Relaxed structures from a DFT study of these cases:
- Al on Zn's site with added H near the interface of amorphous Al2O3 on amorphous InGaZn4O7
- Al on Zn's site near the interface of amorphous Al2O3 on amorphous InGaZn4O7

They can include metastable forms and reference structures, such as a clean host or a free molecule. Learned potentials proposed many of the starting structures, and made any amorphous part.

A periodic cell (Al53Ga11HIn11O155Zn43, charge +2), relaxed in HSE06:
274
Lattice="11 0 0 0 11 0 0 0 25.5228" pbc="T T T"
O 2.195 0.325 0.008
Al 3.636 1.359 0.03
Zn 3.592 4.396 0.025
O 5.54 3.896 0.15
Zn 0.582 1.36 0.189
O 8.576 7.769 0.177
Al 10.716 4.601 0.323
Zn 2.289 6.958 0.316
Zn 10.543 7.912 0.391
Zn 5.113 8.65 0.361
Ga 6.665 0.516 0.49
In 7.59 5.843 0.627
O 7.022 9.746 0.578
O 3.219 8.835 0.763
Zn 8.635 2.338 1.387
O 3.026 5.621 1.425
O 6.046 7.212 1.421
O 3.981 1.892 1.687
O 10.446 1.592 1.83
O 6.888 1.39 2.099
O 7.785 4.03 2.05
O 10.892 4.507 2.107
O 0.875 7.626 2.092
In 7.755 8.472 2.118
In 5.739 3.228 2.247
Zn 4.487 6.547 2.369
Zn 1.381 5.734 2.555
O 8.734 6.646 2.601
Zn 2.374 8.906 2.591
Zn 10.683 10.936 2.787
Ga 3.073 0.996 3.028
O 9.529 9.39 2.994
O 1.687 10.715 3.034
Zn 0.349 2.843 3.156
O 4.918 4.914 3.324
Zn 10.482 7.695 3.5
In 8.939 4.862 3.645
O 3.811 7.927 3.63
O 6.956 9.558 3.688
O 4.411 0.033 3.839
Zn 6.329 0.643 3.826
O 2.197 2.472 3.809
O 5.529 2.552 4.367
O 1.956 5.496 4.454
Zn 5.257 8.982 4.475
In 3.46 3.912 4.598
Ga 8.653 10.002 4.636
O 10.223 3.466 4.687
O 10.284 0.178 4.809
Zn 5.765 5.784 4.868
O 0.981 8.438 4.852
Zn 1.107 10.406 5.042
O 9.956 6.384 5.103
Zn 2.65 7.321 5.098
O 7.585 5.055 5.298
O 7.658 0.419 5.375
Zn 4.257 0.556 5.697
O 6.366 7.398 5.686
In 0.382 4.896 5.758
Zn 9.4 1.54 5.948
O 8.933 8.684 5.916
Ga 8.158 6.893 5.97
O 4.621 4.692 6.095
O 2.4 0.276 6.205
In 6.433 3.261 6.153
O 4.947 9.745 6.251
In 10.823 8.044 6.56
O 1.751 3.635 6.729
O 3.296 7.66 6.899
Zn 6.572 10.769 6.866
O 5.38 1.463 7.045
Zn 1.471 1.712 6.99
O 8.188 2.514 7.134
Zn 5.357 8.105 7.32
Zn 2.885 9.604 7.36
O 0.512 6.24 7.477
O 10.68 1.467 7.617
O 0.877 9.381 7.664
O 8.623 6.874 7.851
Zn 4.635 5.17 7.993
O 6.186 4.029 8.17
Zn 2.275 6.85 8.292
O 6.701 9.578 8.398
Zn 9.69 2.893 8.534
Zn 4.179 1.239 8.556
Ga 1.928 3.874 8.569
Zn 0.061 10.821 8.611
Zn 6.955 2.348 8.738
Zn 7.262 5.567 8.748
O 5.619 6.748 8.751
O 2.522 2.16 8.944
Zn 10.186 5.795 8.959
O 3.81 10.338 8.963
O 3.085 5.146 9.181
In 8.23 8.495 9.211
O 0.328 4.07 9.427
O 8.746 4.493 9.389
O 9.495 10.096 9.669
O 5.661 1.42 9.919
O 2.331 7.718 9.967
Zn 5.649 10.303 9.956
O 8.545 2.042 10.055
O 1.107 0.015 10.297
O 10.335 7.064 10.5
Ga 8.513 0.355 10.711
Zn 5.572 7.144 10.665
O 7.605 7.149 10.702
In 2.752 9.642 10.666
In 2.134 1.711 11.008
Ga 8.377 3.677 11.087
Ga 1.051 7.259 11.155
O 4.765 8.863 11.174
O 7.151 10.307 11.247
O 6.564 3.892 11.342
Zn 3.421 5.101 11.286
Ga 5.374 2.459 11.392
Zn 0.291 4.399 11.38
Zn 10.755 10.01 11.369
O 3.68 3.171 11.56
O 3.453 0.282 11.835
Al 8.975 6.898 11.807
O 9.478 5.046 11.881
O 0.604 2.628 12.096
O 1.616 5.721 12.079
O 1.127 8.85 12.066
H 5.014 9.019 12.091
O 9.566 0.286 12.249
O 4.876 6.081 12.19
O 9.353 8.475 12.624
O 8.451 2.661 12.847
Zn 6.529 5.246 12.77
Zn 7.968 9.798 12.941
O 5.623 1.603 13.123
Ga 10.134 1.904 13.096
Al 4.09 0.515 13.441
O 8.041 6.319 13.516
Zn 10.979 8.564 13.705
Zn 9.609 5.194 13.88
O 2.841 7.468 13.907
Al 1.831 6.006 14.02
Ga 7.102 2.407 14.086
Zn 4.288 3.249 14.061
Zn 4.654 6.846 14.084
Zn 1.519 2.646 14.162
O 2.701 4.423 14.204
O 0.096 6.636 14.193
O 0.199 1.15 14.32
O 3.172 1.668 14.286
O 6.203 4.06 14.331
O 6.138 8.102 14.294
O 4.185 9.967 14.342
O 10.521 3.656 14.399
O 7.196 10.464 14.567
O 1.184 9.595 14.849
Al 2.802 8.909 14.911
Al 7.593 7.308 14.994
Al 5.745 9.65 15.26
Al 0.321 10.98 15.548
O 7.774 1.812 15.693
O 4.376 5.763 15.85
O 9.115 7.783 15.818
O 1.692 5.935 15.928
O 9.669 10.384 15.927
Al 8.058 0.104 15.955
Al 0.065 6.707 16.036
Al 10.737 3.738 16.127
Al 2.882 4.452 16.097
Al 5.922 4.703 16.079
O 1.481 3.22 16.23
O 4.596 3.276 16.152
O 6.923 6.277 16.241
O 5.352 0.127 16.536
O 10.022 5.365 16.53
O 3.179 8.355 16.549
O 6.491 8.902 16.725
O 0.873 0.529 17.033
O 7.391 4.054 16.974
Al 9.737 8.955 16.978
Al 4.837 1.767 17.085
O 0.326 8.161 17.074
O 9.84 2.793 17.232
Al 3.556 6.529 17.389
Al 1.61 1.97 17.516
Al 7.957 2.424 17.529
Al 8.481 5.33 17.516
O 7.745 0.086 17.721
O 3.1 4.777 17.842
Al 6.468 7.476 17.839
Al 1.916 8.63 17.832
O 3.284 1.509 17.9
Al 6.106 10.264 17.999
O 6.148 2.301 18.19
O 5.079 6.504 18.364
O 7.807 6.595 18.572
O 2.473 7.197 18.616
O 9.46 9.432 18.659
O 2.232 10.037 18.797
O 1.108 2.971 18.868
O 8.782 1.909 19.128
Al 10.196 3.071 19.093
O 9.186 4.574 19.059
O 5.953 8.81 19.062
Al 3.346 0.332 19.231
O 5.101 0.127 19.325
Al 8.964 0.151 19.263
Al 2.532 4.208 19.413
Al 5.749 3.098 19.699
O 3.946 3.137 20.045
O 6.479 4.688 20.025
O 1.18 5.29 20.045
Al 8.227 5.613 20.146
Al 5.229 5.933 20.058
O 0.748 8.414 20.09
Al 10.018 8.506 20.051
O 10.684 0.252 20.237
Al 2.065 6.958 20.325
Al 1.196 10.143 20.4
O 9.362 6.995 20.458
O 7.752 10.798 20.546
O 3.601 5.604 20.602
Al 5.044 8.656 20.579
O 2.453 0.426 20.756
Al 6.112 0.364 20.886
O 10.578 3.025 20.914
O 3.315 8.354 20.964
O 5.883 2.086 21.129
O 5.873 7.168 21.165
Al 0.624 4.35 21.401
O 9.538 9.192 21.629
Al 10.764 1.426 21.654
O 5.304 9.993 21.662
Al 4.221 2.667 21.817
O 2.245 3.75 22.032
O 8.404 5.544 22.012
O 1.858 6.639 22.119
Al 9.046 7.297 22.18
Al 8.417 10.486 22.214
O 0.964 10.077 22.326
O 9.25 1.128 22.5
Al 3.318 5.351 22.492
Al 2.364 0.329 22.553
O 3.962 1.167 22.743
Al 2.99 8.085 22.734
O 4.738 4.101 22.792
O 1.083 1.623 22.916
O 10.829 4.803 22.939
O 6.847 0.344 22.965
O 7.653 7.935 23
O 4.232 6.85 23.139
Al 5.995 7.228 23.07
Al 8.993 4.581 23.326
O 10.456 7.496 23.258
Al 10.633 9.315 23.348
O 7.585 3.388 23.389
Al 5.076 10.584 23.38
Al 7.921 1.667 23.531
O 3.267 9.867 23.478
Al 0.843 6.36 23.631
Al 1.665 3.275 23.759
O 8.975 9.951 23.877
Al 6.064 4.222 23.978
O 2.309 5.104 24.07
O 5.782 8.883 24.083
O 6.548 5.888 24.2
O 1.955 7.881 24.197
Al 7.716 8.896 24.546
O 3.029 2.742 24.753
Al 2.136 9.583 24.995
O 5.067 0.428 25.072
O 0.413 3.177 25.086
O 9.105 4.76 25.108
O 0.316 9.55 25.056
O 8.035 1.484 25.258
O 0.379 6.165 25.405

A periodic cell (Al53Ga11HIn11O155Zn43, charge +2), relaxed in HSE06:
274
Lattice="11 0 0 0 11 0 0 0 25.5228" pbc="T T T"
O 2.203 0.312 0.004
Al 3.643 1.345 0.019
Zn 3.595 4.373 0.035
Zn 0.585 1.345 0.168
O 5.541 3.885 0.152
O 8.585 7.765 0.186
Al 10.715 4.598 0.323
Zn 2.327 6.918 0.269
Zn 10.556 7.91 0.406
Zn 5.119 8.651 0.362
Ga 6.674 0.509 0.481
In 7.593 5.845 0.633
O 7.026 9.738 0.578
O 3.224 8.815 0.756
Zn 8.645 2.332 1.377
O 3.028 5.609 1.427
O 6.051 7.212 1.426
O 3.987 1.884 1.676
O 10.457 1.586 1.821
O 7.796 4.022 2.044
O 6.898 1.384 2.088
O 10.889 4.501 2.113
O 0.867 7.623 2.107
In 7.764 8.47 2.119
In 5.753 3.217 2.234
Zn 4.489 6.542 2.362
Zn 1.381 5.738 2.547
O 8.73 6.642 2.616
Zn 2.375 8.889 2.572
Zn 10.694 10.929 2.769
Ga 3.082 0.986 3.011
O 9.543 9.387 2.991
O 1.698 10.703 3.023
Zn 0.359 2.828 3.15
O 4.927 4.901 3.3
Zn 10.484 7.689 3.51
In 8.96 4.841 3.63
O 3.814 7.922 3.622
O 6.973 9.574 3.679
O 4.415 0.025 3.832
Zn 6.337 0.643 3.813
O 2.206 2.455 3.804
O 5.543 2.545 4.35
O 1.966 5.488 4.448
Zn 5.267 8.984 4.43
In 3.473 3.902 4.575
Ga 8.678 10.011 4.629
O 10.236 3.443 4.691
O 10.309 0.184 4.8
Zn 5.8 5.754 4.831
O 0.991 8.438 4.871
Zn 1.122 10.404 5.015
O 9.977 6.374 5.093
Zn 2.656 7.316 5.092
O 7.691 0.445 5.344
O 7.61 5.026 5.289
O 6.402 7.383 5.615
Zn 4.247 0.521 5.693
In 0.398 4.882 5.754
Zn 9.429 1.562 5.933
Ga 8.187 6.88 5.927
O 8.955 8.684 5.907
In 6.449 3.233 6.141
O 4.638 4.683 6.064
O 2.397 0.231 6.232
O 4.999 9.737 6.222
In 10.84 8.031 6.572
O 1.752 3.606 6.719
Zn 6.607 10.786 6.817
O 3.297 7.676 6.895
O 5.371 1.45 7.019
Zn 1.475 1.685 7.008
O 8.202 2.5 7.142
Zn 5.367 8.087 7.225
Zn 2.864 9.59 7.395
O 0.541 6.222 7.477
O 10.683 1.439 7.634
O 8.671 6.844 7.808
O 0.87 9.326 7.753
Zn 4.65 5.163 7.951
O 6.199 4.024 8.148
Zn 2.287 6.864 8.305
O 6.786 9.605 8.351
Zn 4.179 1.279 8.535
Zn 9.709 2.851 8.575
Ga 1.935 3.866 8.554
O 5.679 6.752 8.63
Zn 0.053 10.806 8.648
Zn 7.316 5.536 8.678
Zn 7.001 2.378 8.76
O 2.511 2.143 8.928
Zn 10.227 5.756 8.974
O 3.864 10.329 8.975
O 3.102 5.145 9.13
In 8.303 8.479 9.13
O 0.356 4.059 9.447
O 8.764 4.461 9.397
O 9.469 10.1 9.712
Zn 5.712 10.402 9.777
O 5.668 1.454 9.891
O 2.429 7.704 10.007
O 8.534 2.01 10.1
O 1.133 10.998 10.31
O 10.384 7.058 10.483
Zn 5.645 7.164 10.5
O 7.654 7.175 10.637
In 2.797 9.645 10.689
Ga 8.462 0.32 10.787
In 2.136 1.709 11.017
Ga 8.387 3.669 11.124
Zn 3.428 5.092 11.22
Ga 1.094 7.259 11.162
O 7.033 10.303 11.289
Ga 5.375 2.462 11.398
O 6.574 3.881 11.359
Zn 0.325 4.406 11.416
O 4.806 8.766 11.398
Zn 10.755 10.002 11.389
O 3.676 3.169 11.494
H 5.499 9.384 11.69
O 3.506 0.285 11.801
Al 8.994 6.896 11.776
O 9.502 5.055 11.875
O 4.933 6.089 11.98
O 0.591 2.617 12.086
O 1.671 5.727 12.081
O 1.147 8.851 12.064
O 9.568 0.271 12.261
O 9.353 8.471 12.607
Zn 6.472 5.241 12.805
O 8.463 2.665 12.881
Zn 7.818 9.628 13.006
O 5.619 1.616 13.128
Ga 10.134 1.875 13.088
Zn 4.712 7.617 13.198
Al 4.092 0.52 13.426
O 8.032 6.311 13.492
Zn 10.982 8.567 13.711
Zn 9.64 5.241 13.881
O 2.933 7.513 13.894
Ga 7.105 2.406 14.118
Zn 4.287 3.234 14.111
Al 1.954 6.029 14.063
O 6.321 8.317 14.091
O 3.13 1.663 14.22
Zn 1.503 2.693 14.175
O 2.712 4.408 14.227
O 0.178 6.658 14.214
O 6.193 4.056 14.343
O 4.205 9.976 14.345
O 0.185 1.186 14.352
O 10.558 3.715 14.414
O 7.215 10.622 14.578
O 1.205 9.611 14.839
Al 7.577 7.331 14.95
Al 2.823 8.916 14.96
Al 5.782 9.762 15.254
Al 0.347 10.993 15.555
O 7.8 1.876 15.748
O 9.073 7.826 15.787
O 9.696 10.407 15.94
Al 8.109 0.167 15.979
O 4.325 5.682 15.99
O 1.759 5.963 15.964
Al 10.773 3.78 16.139
Al 5.888 4.769 16.068
Al 0.148 6.715 16.051
O 4.588 3.225 16.15
Al 2.94 4.431 16.15
O 6.803 6.368 16.166
O 1.495 3.233 16.262
O 5.347 0.155 16.541
O 10.074 5.415 16.565
O 3.166 8.39 16.587
O 6.413 8.9 16.678
O 0.889 0.548 17.042
O 7.389 4.147 16.974
Al 9.724 8.957 16.965
Al 4.846 1.772 17.124
O 0.321 8.178 17.07
O 9.837 2.882 17.251
Al 3.532 6.478 17.422
Al 1.622 1.984 17.545
Al 7.96 2.519 17.529
Al 8.561 5.323 17.563
O 7.74 0.027 17.722
Al 6.435 7.45 17.776
Al 1.912 8.631 17.849
O 3.29 1.514 17.935
O 3.066 4.724 17.922
Al 6.097 10.242 17.978
O 6.17 2.336 18.203
O 5.053 6.524 18.412
O 7.798 6.591 18.528
O 2.436 7.179 18.625
O 9.477 9.432 18.656
O 2.219 10.035 18.821
O 1.095 2.94 18.92
O 5.971 8.803 19.048
O 8.789 1.898 19.094
Al 10.2 3.065 19.117
O 9.18 4.572 19.11
Al 8.953 0.141 19.244
Al 3.343 0.323 19.247
O 5.105 0.125 19.313
Al 2.52 4.183 19.485
Al 5.752 3.102 19.72
O 6.47 4.695 20.048
O 3.955 3.113 20.094
O 1.151 5.286 20.07
Al 5.208 5.932 20.076
O 0.738 8.408 20.117
Al 10.009 8.512 20.055
O 10.683 0.25 20.249
Al 8.188 5.629 20.155
Al 2.042 6.949 20.332
Al 1.189 10.141 20.413
O 9.316 7.014 20.451
O 7.764 10.796 20.549
O 3.586 5.582 20.628
Al 5.055 8.644 20.561
O 2.458 0.416 20.776
Al 6.12 0.348 20.862
O 10.549 3.021 20.946
O 3.325 8.336 20.961
O 5.913 2.07 21.139
O 5.874 7.161 21.177
Al 0.588 4.353 21.422
O 9.539 9.19 21.64
Al 10.763 1.417 21.666
O 5.311 9.985 21.651
Al 4.266 2.637 21.84
O 2.209 3.763 22.044
O 8.396 5.552 22.02
O 1.852 6.638 22.13
Al 9.039 7.302 22.182
Al 8.419 10.484 22.221
O 0.963 10.074 22.342
O 9.251 1.121 22.512
Al 3.305 5.34 22.502
Al 2.367 0.319 22.566
Al 2.993 8.076 22.729
O 3.974 1.15 22.761
O 4.732 4.086 22.808
O 1.085 1.613 22.931
O 6.852 0.329 22.979
O 10.81 4.815 22.959
O 7.65 7.933 23.01
Al 5.992 7.225 23.075
O 4.229 6.838 23.15
Al 8.98 4.588 23.334
O 10.448 7.495 23.264
O 7.58 3.387 23.393
Al 10.632 9.312 23.357
Al 5.085 10.569 23.374
Al 7.918 1.665 23.528
O 3.272 9.853 23.477
Al 0.829 6.361 23.633
Al 1.662 3.268 23.762
O 8.979 9.947 23.888
Al 6.064 4.221 23.986
O 2.309 5.103 24.088
O 5.78 8.876 24.084
O 6.547 5.885 24.209
O 1.948 7.88 24.193
Al 7.721 8.89 24.55
O 3.026 2.731 24.752
Al 2.139 9.57 24.993
O 5.072 0.412 25.073
O 0.413 3.172 25.09
O 9.101 4.756 25.117
O 0.318 9.548 25.068
O 8.041 1.482 25.254
O 0.382 6.162 25.414
